Relaxed structures: InAs0.75P0.25/GaP0.5Sb0.5 on InP(001)

Each layer is strained to the substrate's lattice, and an alloy is one quasirandom cell.

A superlattice of the two layers (As18Ga24In24P20Sb10), relaxed in r2SCAN:
96
Lattice="8.3226 0 0 0 8.3226 0 0 0 35.549" pbc="T T T"
In 8.293 -0.001 0.668
In 8.29 4.164 0.664
In 4.189 0.109 0.758
In 4.195 4.041 0.751
P 6.261 4.152 2.242
As 2.059 0.005 2.27
As 6.264 0.007 2.309
As 2.061 4.151 2.266
In 6.272 2.139 3.808
In 6.203 6.183 3.808
In 2.049 2.079 3.862
In 2.127 6.239 3.863
As 4.181 2.089 5.384
As 8.3 2.091 5.442
P 4.187 6.23 5.383
As 8.305 6.232 5.383
In 4.203 4.2 6.938
In 4.21 8.281 6.924
In 8.281 4.178 7
In 8.273 8.306 6.985
As 2.096 4.17 8.497
P 6.226 4.171 8.502
As 2.095 8.314 8.498
P 6.225 8.313 8.5
In 6.233 2.081 9.99
In 6.237 6.242 10.002
In 2.086 2.09 10.077
In 2.081 6.233 10.089
As 4.185 2.098 11.629
As 8.296 2.097 11.628
As 4.185 6.226 11.624
As 8.295 6.227 11.627
In 4.213 4.167 13.24
In 0.008 8.318 13.193
In 4.154 8.319 13.177
In 8.267 4.169 13.253
As 6.232 8.306 14.741
As 2.089 4.181 14.783
P 6.23 4.181 14.802
As 2.093 8.302 14.791
In 2.103 2.087 16.345
In 6.215 2.092 16.266
In 6.206 6.237 16.337
In 2.128 6.235 16.418
As 4.193 2.076 17.934
As 8.288 2.063 17.86
P 4.202 6.256 17.936
As 8.295 6.25 17.928
Ga 8.201 4.123 19.211
Ga 4.299 4.216 19.226
Ga 8.301 0.028 19.277
Ga 4.183 8.279 19.287
P 2.063 0.012 20.573
P 6.257 0.003 20.582
Sb 2.074 4.16 20.649
P 6.263 4.151 20.597
Ga 6.347 6.252 21.85
Ga 6.247 2.059 21.908
Ga 2.083 1.915 22.035
Ga 1.942 6.423 21.987
P 4.208 2.005 23.277
P 8.284 2.034 23.255
P 8.265 6.299 23.281
Sb 4.187 6.274 23.367
Ga 8.308 4.156 24.484
Ga 8.188 0.023 24.634
Ga 4.163 3.95 24.645
Ga 4.33 0.17 24.801
P 6.309 0.076 26.128
Sb 2.024 4.093 26.145
Sb 6.286 4.123 26.147
Sb 2.047 0.055 26.158
Ga 6.254 6.434 27.471
Ga 6.397 1.924 27.646
Ga 2.088 6.235 27.643
Ga 1.889 2.071 27.818
Sb 4.197 2.037 29.142
Sb 4.228 6.3 29.143
Sb 8.271 6.276 29.131
P 8.248 2.015 29.16
Ga 8.151 3.993 30.49
Ga 4.371 4.16 30.642
Ga 8.308 0.137 30.658
Ga 4.159 0.017 30.806
Sb 2.047 4.133 31.921
P 6.288 0.041 32.018
P 2.023 0.062 32.029
P 6.314 4.114 32.011
Ga 6.4 6.251 33.236
Ga 1.894 6.371 33.31
Ga 6.261 2.065 33.382
Ga 2.074 1.991 33.465
Sb 4.168 6.247 34.635
P 4.188 2.063 34.688
P 8.305 2.07 34.716
P 8.289 6.259 34.691
